Relaxed surfaces of LiCrPO4F (P-1)

Miller indices refer to the conventional cell with roughly a = 5.3 Å, b = 5.1 Å, c = 7.2 Å, alpha = 107.7°, beta = 107.6°, gamma = 98.0°. A slab's termination, or an adsorbate's site, needn't be the most stable one. Unless it was free, the lattice is the bulk crystal's, which may come from another functional.

A (10-2) slab with H added as an adsorbate (6 Cr, 6 F, 1 H, 6 Li, 24 O and 6 P atoms, net moment 19 μB), relaxed in r2SCAN+U with the first 14 atoms held:
49
Lattice="5.1214 0 0 -1.3544 10.1969 0 0 0 24.5054" pbc="T T F"
O 3.047 4.022 6.274
F -0.105 9.452 6.544
O 2.207 1.734 7.106
Li -1.012 7.99 7.208
P 2.245 3.249 7.327
O 0.441 6.58 7.485
O 0.784 3.668 7.639
O 2.982 6.335 7.578
Cr 4.286 4.943 7.669
O 2.072 8.504 7.836
Cr 1.084 10.137 7.773
P 1.744 7.018 8.167
O 3.187 3.572 8.558
Li 4.789 2.366 8.689
F 3.781 0.743 9.081
O -0.099 9.656 9.169
F -0.626 5.345 9.641
O 1.712 6.808 9.68
Li 3.274 4.161 10.467
O 2.13 2.084 10.748
O -0.32 2.63 10.734
P -0.127 9.29 10.654
O -0.523 7.83 10.889
Cr 3.702 1.006 11.024
Cr 0.47 6.121 11.005
O 1.442 4.388 11.137
O 1.249 9.582 11.326
P 1.049 2.936 11.408
O -1.224 10.093 11.368
Li 2.82 8.139 11.68
F 1.663 6.857 12.247
O 4.274 5.46 12.369
O 0.994 2.641 12.914
F 3.617 1.257 12.981
Li 1.266 9.843 13.323
P 4.224 5.196 13.88
O 2.724 8.721 13.869
O 3.808 3.709 14.131
O 0.096 8.546 14.079
Cr -0.225 2.137 14.252
Cr 1.536 7.146 14.362
O 0.456 5.477 14.541
O 3.127 5.974 14.622
P -1.174 9.087 14.717
Li 1.902 4.182 14.779
O 0.277 0.389 14.926
F 0.879 2.862 15.534
H 3.747 7.487 16.109
O 3.777 8.456 16.16

A (10-2) slab (6 Cr, 6 F, 6 Li, 24 O and 6 P atoms, net moment 18 μB), relaxed in r2SCAN+U with the first 14 atoms held:
48
Lattice="5.1214 0 0 -1.3544 10.1969 0 0 0 24.5054" pbc="T T F"
O 3.047 4.022 6.274
F -0.105 9.452 6.544
O 2.207 1.734 7.106
Li -1.012 7.99 7.208
P 2.245 3.249 7.327
O 0.441 6.58 7.485
O 0.784 3.668 7.639
O 2.982 6.335 7.578
Cr 4.286 4.943 7.669
O 2.072 8.504 7.836
Cr 1.084 10.137 7.773
P 1.744 7.018 8.167
O 3.187 3.572 8.558
Li 4.789 2.366 8.689
F 3.778 0.738 9.062
O -0.116 9.602 9.129
F -0.618 5.338 9.627
O 1.711 6.824 9.695
Li 3.286 4.129 10.478
P -0.157 9.274 10.623
O 2.113 2.079 10.694
O -0.336 2.631 10.713
O -0.557 7.815 10.876
Cr 3.68 0.999 11.003
Cr 0.442 6.098 11.002
O 1.44 4.379 11.131
O 1.219 9.565 11.293
O -1.23 10.116 11.312
P 1.04 2.92 11.383
Li 2.719 8.067 11.529
O 4.293 5.371 12.31
F 1.501 6.858 12.378
F 3.581 1.259 12.944
O 1 2.591 12.877
Li 1.217 9.827 13.316
O 2.819 8.622 13.448
P 4.261 5.177 13.838
Cr -0.2 2.057 14.233
O 3.931 3.691 14.168
Cr 1.718 7.252 14.336
O 3.022 5.86 14.426
O 0.1 8.527 14.368
O 0.442 5.615 14.52
P 3.761 8.945 14.679
Li 1.896 4.206 14.8
O 0.031 0.264 14.9
F 0.989 2.744 15.462
O 2.958 8.172 15.732
